Relaxed surfaces of Nb6I13F (Cmc21)

Miller indices refer to the conventional cell with roughly a = 14.9 Å, b = 14.4 Å, c = 12.8 Å. A slab's termination, or an adsorbate's site, needn't be the most stable one. Unless it was free, the lattice is the bulk crystal's, which may come from another functional.

A (010) slab (4 F, 52 I and 24 Nb atoms), relaxed in r2SCAN+rVV10:
80
Lattice="12.8263 0 0 0 14.823 0 0 0 28.7689" pbc="T T F"
I 6.224 1.901 7.369
I 0.198 5.568 7.43
I 0.198 9.255 7.43
I 6.224 12.922 7.369
I 3.052 0 8.716
I 3.325 3.947 8.673
I 3.325 10.876 8.673
Nb 7.269 0 9.178
F 2.596 7.412 9.206
I 9.453 1.801 9.336
Nb 11.877 7.412 9.267
I 9.453 13.022 9.336
I 9.767 5.555 9.35
I 9.767 9.268 9.35
Nb 5.046 1.605 9.909
Nb 5.046 13.218 9.909
Nb 1.355 5.913 9.953
Nb 1.355 8.91 9.953
I 0.048 3.536 10.726
I 0.048 11.287 10.726
I 6.465 3.873 10.777
I 6.465 10.95 10.777
Nb 7.769 1.498 11.531
Nb 7.769 13.325 11.531
Nb 11.455 5.808 11.569
Nb 11.455 9.015 11.569
I 3.366 1.857 12.124
I 3.02 5.605 12.15
I 3.02 9.218 12.15
I 3.366 12.966 12.124
Nb 5.465 0 12.207
F 9.019 0 12.283
Nb 0.849 7.412 12.303
I 9.439 7.412 12.74
I 9.719 3.487 12.821
I 9.719 11.336 12.821
I 6.613 1.807 14.055
I 12.617 5.544 14.116
I 12.617 9.279 14.116
I 6.613 13.016 14.055
I 0.2 1.807 14.714
I 6.204 5.544 14.653
I 6.204 9.279 14.653
I 0.2 13.016 14.714
I 3.306 3.487 15.948
I 3.306 11.336 15.948
I 3.026 7.412 16.029
F 2.606 0 16.486
Nb 7.263 7.412 16.466
Nb 11.878 0 16.562
I 9.779 1.857 16.645
I 9.433 5.605 16.619
I 9.433 9.218 16.619
I 9.779 12.966 16.645
Nb 1.355 1.498 17.238
Nb 5.042 5.808 17.2
Nb 5.042 9.015 17.2
Nb 1.355 13.325 17.238
I 6.462 3.536 18.043
I 0.052 3.873 17.992
I 0.052 10.95 17.992
I 6.462 11.287 18.043
Nb 7.769 5.913 18.816
Nb 7.769 8.91 18.816
Nb 11.459 1.605 18.86
Nb 11.459 13.218 18.86
I 3.039 1.801 19.433
I 3.354 5.555 19.419
I 3.354 9.268 19.419
I 3.039 13.022 19.433
Nb 5.464 7.412 19.502
Nb 0.855 0 19.591
F 9.009 7.412 19.563
I 9.465 0 20.053
I 9.738 3.947 20.096
I 9.738 10.876 20.096
I 6.611 5.568 21.339
I 6.611 9.255 21.339
I 12.637 1.901 21.4
I 12.637 12.922 21.4

A (021) slab (4 F, 52 I and 24 Nb atoms), relaxed in r2SCAN+rVV10 with the first 40 atoms held:
80
Lattice="14.823 0 0 7.4115 14.7339 0 0 0 30.4803" pbc="T T F"
Nb 9.016 14.184 11.949
Nb 20.63 14.184 11.949
Nb 14.823 1.742 12.415
I 13.016 11.336 12.887
I 16.63 11.336 12.887
I 12.955 7.556 13.023
I 16.691 7.556 13.023
I 9.27 11.628 13.048
I 20.376 11.628 13.048
I 3.878 0.26 13.389
I 10.945 0.26 13.389
I 1.807 3.553 13.622
I 13.016 3.553 13.622
I 5.603 7.615 13.702
I 9.22 7.615 13.702
I 5.553 3.842 13.789
I 9.27 3.842 13.789
Nb 7.412 13.414 14.151
Nb 1.499 1.016 14.704
Nb 13.324 1.016 14.704
Nb 7.412 5.708 14.751
F 14.823 1.729 15.973
I 14.823 9.438 16.252
I 10.903 9.714 16.312
I 18.743 9.714 16.312
I 9.22 13.499 16.326
I 20.426 13.499 16.326
F 7.412 8.842 16.424
Nb 5.807 4.218 16.546
Nb 9.016 4.218 16.546
I 3.533 5.87 16.498
I 11.29 5.87 16.498
Nb 5.913 7.387 16.467
Nb 8.91 7.387 16.467
I 7.412 1.89 16.573
I 12.955 12.887 16.625
I 16.691 12.887 16.625
I 3.491 2.084 16.778
I 11.332 2.084 16.778
Nb 7.412 5.799 18.269
I 12.966 11.165 7.38
I 16.68 11.165 7.38
I 12.89 7.337 7.531
I 16.756 7.337 7.531
Nb 14.823 9.275 8.435
I 7.412 13.038 9.922
I 11.361 13.259 10.001
I 18.285 13.259 10.001
F 14.823 12.394 10.094
I 10.947 9.338 10.213
I 18.699 9.338 10.213
Nb 13.318 10.964 10.154
Nb 16.328 10.964 10.154
I 1.906 1.723 10.312
I 12.917 1.723 10.312
I 14.823 5.451 10.321
Nb 13.323 7.865 10.255
Nb 16.323 7.865 10.255
Nb 14.823 9.401 11.976
Nb 13.223 10.623 18.28
Nb 16.423 10.623 18.28
Nb 14.823 12.929 18.732
I 5.611 7.777 19.195
I 9.212 7.777 19.195
I 5.513 4.002 19.328
I 9.31 4.002 19.328
I 12.965 8.052 19.358
I 16.681 8.052 19.358
I 10.955 11.447 19.71
I 18.691 11.447 19.71
I 12.978 14.711 19.916
I 16.668 14.711 19.916
Nb 14.823 9.834 20.486
Nb 13.309 12.207 21.083
Nb 16.337 12.207 21.083
F 14.823 12.902 22.297
I 12.982 9.916 22.634
I 16.664 9.916 22.634
I 11.629 13.355 23.097
I 18.017 13.355 23.097

A (111) slab (4 F, 52 I and 24 Nb atoms), relaxed in r2SCAN+rVV10 with the first 26 atoms held:
80
Lattice="10.3684 0 0 0.2273 16.4914 0 0 0 30.201" pbc="T T F"
Nb 0.677 2.586 12.31
I 1.188 13.247 12.423
Nb 3.392 1.804 12.49
I 4.572 4.358 12.783
I 9.885 0.177 13.214
I 4.852 8.398 13.244
Nb 7.094 10.112 13.2
I 5.342 12.265 13.203
F 8.693 11.401 13.586
I 8.726 3.801 13.908
I 3.556 15.838 13.856
I 8.635 7.941 14.038
I 1.989 2.769 14.749
I 2.667 10.877 15.452
I 5.982 1.831 15.917
I 6.358 5.747 16.14
I 6.565 10.178 16.221
I 1.279 14.243 16.442
I 9.677 1.384 16.994
Nb 7.947 3.577 16.96
I 10.17 5.292 17.087
I 5.061 13.563 17.057
I 10.378 9.242 17.474
Nb 1.281 11.727 17.736
Nb 4.033 11.079 17.88
I 3.704 8.283 18.137
I 2.721 0.9 7.379
I 6.223 8.413 7.831
I 6.676 12.284 8.031
I 6.375 0.088 8.204
I 1.342 4.282 8.344
I 9.933 7.963 8.856
I 5.093 3.555 9.015
Nb 8.125 10.099 9.025
I 10.375 11.78 8.971
I 0.225 15.772 9.402
Nb 1.299 1.753 9.659
Nb 4.075 1.063 9.825
I 3.397 6.89 10.105
I 3.923 10.631 10.088
I 3.904 14.769 10.113
I 9.079 2.677 10.331
Nb 2.839 3.886 10.675
Nb 5.889 8.698 10.651
Nb 6.501 11.498 10.765
I 7.256 6.274 10.933
I 7.94 13.864 11.247
Nb 8.664 8.655 11.315
Nb 9.232 11.435 11.574
Nb 1.962 16.191 11.558
F 1.232 4.551 11.848
I 5.999 0.984 11.863
I 0.86 9.54 12.073
I 3.152 0.376 18.186
I 3.679 4.115 18.176
I 9.063 12.647 18.378
Nb 5.652 2.173 18.707
Nb 2.833 13.868 18.747
Nb 6.267 4.956 18.823
I 7.238 16.251 19.038
I 7.687 7.339 19.302
Nb 8.416 2.136 19.376
Nb 9.016 4.92 19.609
Nb 1.724 9.68 19.627
I 5.985 10.959 19.9
F 1.258 14.559 19.892
I 0.611 3.009 20.157
Nb 0.648 12.608 20.364
I 0.916 6.714 20.513
Nb 3.374 11.767 20.561
I 4.588 14.308 20.865
Nb 6.887 3.597 21.14
I 9.863 10.195 21.26
I 4.625 1.93 21.354
I 5.107 5.716 21.366
F 8.435 4.876 21.626
I 3.274 9.3 21.942
I 8.911 13.948 21.874
I 8.326 1.47 22.187
I 1.952 12.718 22.824

A (110) slab (4 F, 52 I and 24 Nb atoms), relaxed in r2SCAN+rVV10:
80
Lattice="10.3684 0 0 0 12.8263 0 0 0 38.1865" pbc="T T F"
I 1.345 0.195 7.654
I 3.175 3.421 7.709
I 5.092 0.008 8.668
I 2.752 9.763 9.014
Nb 2.795 1.414 9.703
I 9.05 0.251 10.17
Nb 1.243 11.872 10.222
F 1.193 2.608 10.269
Nb 3.908 11.544 10.847
I 4.635 2.993 11.068
I 10.343 9.782 11.595
Nb 0.666 1.348 11.811
I 8.737 3.319 12.266
I 5.993 12.549 12.433
Nb 3.402 0.893 12.473
I 6.423 6.237 12.749
I 3.702 9.447 12.727
Nb 1.716 11.478 13.009
I 1.974 3.047 13.587
I 10.192 6.464 13.822
I 9.859 0.041 14.005
I 7.707 9.453 14.271
Nb 7.967 5.041 14.778
I 3.29 12.625 15.047
I 5.999 3.026 15.055
I 3.706 6.204 15.371
Nb 6.31 7.263 15.381
I 0.961 9.715 15.537
Nb 9.022 7.758 16.029
I 9.687 3.357 16.191
I 5.107 9.419 16.769
Nb 5.665 5.034 17.016
Nb 8.414 5.451 17.547
I 0.635 6.597 17.617
F 8.468 9.002 17.618
I 3.134 3.282 17.749
I 1.051 0.177 18.053
Nb 6.87 7.753 18.115
I 7.025 3.348 18.779
I 4.831 0.027 18.971
I 4.628 6.441 19.216
I 2.434 9.761 19.408
Nb 2.589 1.34 20.071
I 8.408 6.59 20.133
I 6.325 9.695 20.438
I 8.825 0.184 20.57
F 0.991 2.588 20.569
Nb 1.045 11.864 20.64
Nb 3.794 11.447 21.171
I 4.352 3.006 21.418
I 10.14 9.771 21.995
Nb 0.437 1.344 22.157
I 8.498 3.301 22.649
Nb 3.149 0.85 22.806
I 5.753 12.617 22.815
I 6.169 6.211 23.139
I 3.46 9.439 23.131
Nb 1.492 11.454 23.408
I 1.752 3.04 23.916
I 9.969 6.455 24.181
I 9.635 0.051 24.365
I 7.485 9.461 24.599
Nb 7.743 5.065 25.178
I 3.037 12.651 25.437
I 5.757 3.034 25.46
Nb 6.058 7.306 25.713
I 3.466 6.136 25.754
I 0.722 9.732 25.921
Nb 8.793 7.762 26.375
I 9.485 3.369 26.592
I 4.824 9.406 27.118
Nb 5.551 5.131 27.34
F 8.266 9.021 27.917
Nb 8.216 5.459 27.964
I 0.409 6.664 28.016
Nb 6.664 7.827 28.483
I 6.707 3.35 29.173
I 4.367 6.421 29.518
I 8.114 6.608 30.533
I 6.284 9.834 30.477

A (101) slab (6 F, 78 I and 36 Nb atoms), relaxed in r2SCAN+rVV10 with the first 62 atoms held:
120
Lattice="14.5015 0 0 0 19.6019 0 0 0 32.7841" pbc="T T F"
Nb 4.426 6.738 12.916
F 5.179 8.686 12.878
Nb 2.825 16.539 12.916
F 2.071 18.487 12.878
I 12.873 8.971 13.207
I 8.879 18.772 13.207
I 10.903 4.345 13.261
I 10.849 14.146 13.261
I 3.653 4.084 13.487
I 3.598 13.885 13.487
Nb 10.049 1.7 13.679
Nb 11.703 11.501 13.679
I 7.507 2.667 14.393
I 2.235 7.601 14.385
I 14.245 12.468 14.393
I 5.016 17.402 14.385
I 14.196 2.874 14.724
I 9.489 7.781 14.672
I 7.557 12.674 14.724
I 12.263 17.582 14.672
Nb 12.345 0.758 15.042
Nb 9.408 10.559 15.042
I 5.706 6.507 15.695
I 1.545 16.308 15.695
Nb 11.676 3.4 15.805
Nb 11.703 9.075 15.779
Nb 10.076 13.201 15.805
Nb 10.049 18.876 15.779
I 12.957 6.183 15.975
I 8.796 15.984 15.975
Nb 9.327 1.943 16.411
Nb 12.426 11.744 16.411
I 14.245 9.642 16.838
I 7.507 19.443 16.838
I 9.486 4.729 16.871
I 12.267 14.53 16.871
I 14.196 0.139 17.09
I 2.238 4.987 17.089
I 7.557 9.94 17.09
I 5.012 14.788 17.089
F 12.43 3.081 17.727
F 9.322 12.882 17.727
Nb 11.676 1.133 17.766
Nb 10.076 10.934 17.766
I 5.622 3.366 18.056
I 3.598 8.542 18.11
I 1.629 13.167 18.056
I 3.653 18.343 18.11
I 10.849 8.28 18.336
I 10.903 18.081 18.336
Nb 4.453 5.896 18.529
Nb 2.798 15.697 18.529
I 9.486 1.997 19.235
I 6.994 6.863 19.243
I 12.267 11.798 19.235
I 0.256 16.664 19.243
I 2.238 2.176 19.522
I 5.012 11.977 19.522
I 0.306 7.07 19.573
I 6.945 16.871 19.573
Nb 2.157 4.954 19.892
Nb 5.094 14.755 19.892
I 4.947 6.451 7.301
I 2.304 16.252 7.301
I 1.597 4.794 8.344
I 5.653 14.595 8.344
I 3.677 0.103 8.355
I 3.574 9.903 8.355
Nb 2.817 7.264 8.934
Nb 4.434 17.065 8.934
I 0.248 8.277 9.453
I 7.003 18.078 9.453
I 5.044 3.591 9.799
I 6.925 8.533 9.812
I 2.207 13.392 9.799
I 0.326 18.334 9.812
Nb 5.086 6.384 10.182
Nb 2.165 16.185 10.182
Nb 2.813 4.872 10.932
Nb 4.438 14.673 10.932
Nb 4.409 9.009 10.957
Nb 2.841 18.81 10.957
I 1.591 1.988 11.106
I 5.66 11.789 11.106
Nb 2.075 7.538 11.561
Nb 5.176 17.339 11.561
I 5.031 0.531 12.031
I 0.257 5.429 11.975
I 2.22 10.332 12.031
I 6.993 15.23 11.975
I 12.22 0.856 12.159
I 6.967 5.778 12.232
I 9.532 10.657 12.159
I 0.284 15.579 12.232
I 12.886 1.085 20.413
I 8.866 10.885 20.413
Nb 4.447 3.453 20.647
Nb 2.838 7.611 20.649
Nb 2.804 13.254 20.647
Nb 4.413 17.412 20.649
I 5.696 0.581 20.843
I 1.555 10.382 20.843
Nb 5.188 6.131 21.27
Nb 2.062 15.932 21.27
I 6.988 4.004 21.708
I 5.047 8.921 21.714
I 0.263 13.805 21.708
I 2.204 18.722 21.714
I 0.325 4.301 21.937
I 6.926 14.102 21.937
F 2.08 7.345 22.534
F 5.171 17.146 22.534
Nb 2.778 5.376 22.671
Nb 4.472 15.176 22.671
I 3.577 2.723 23.204
I 3.674 12.524 23.204
I 5.04 6.161 24.094
I 2.211 15.962 24.094
I 1.562 5.474 25.243
I 5.689 15.275 25.243
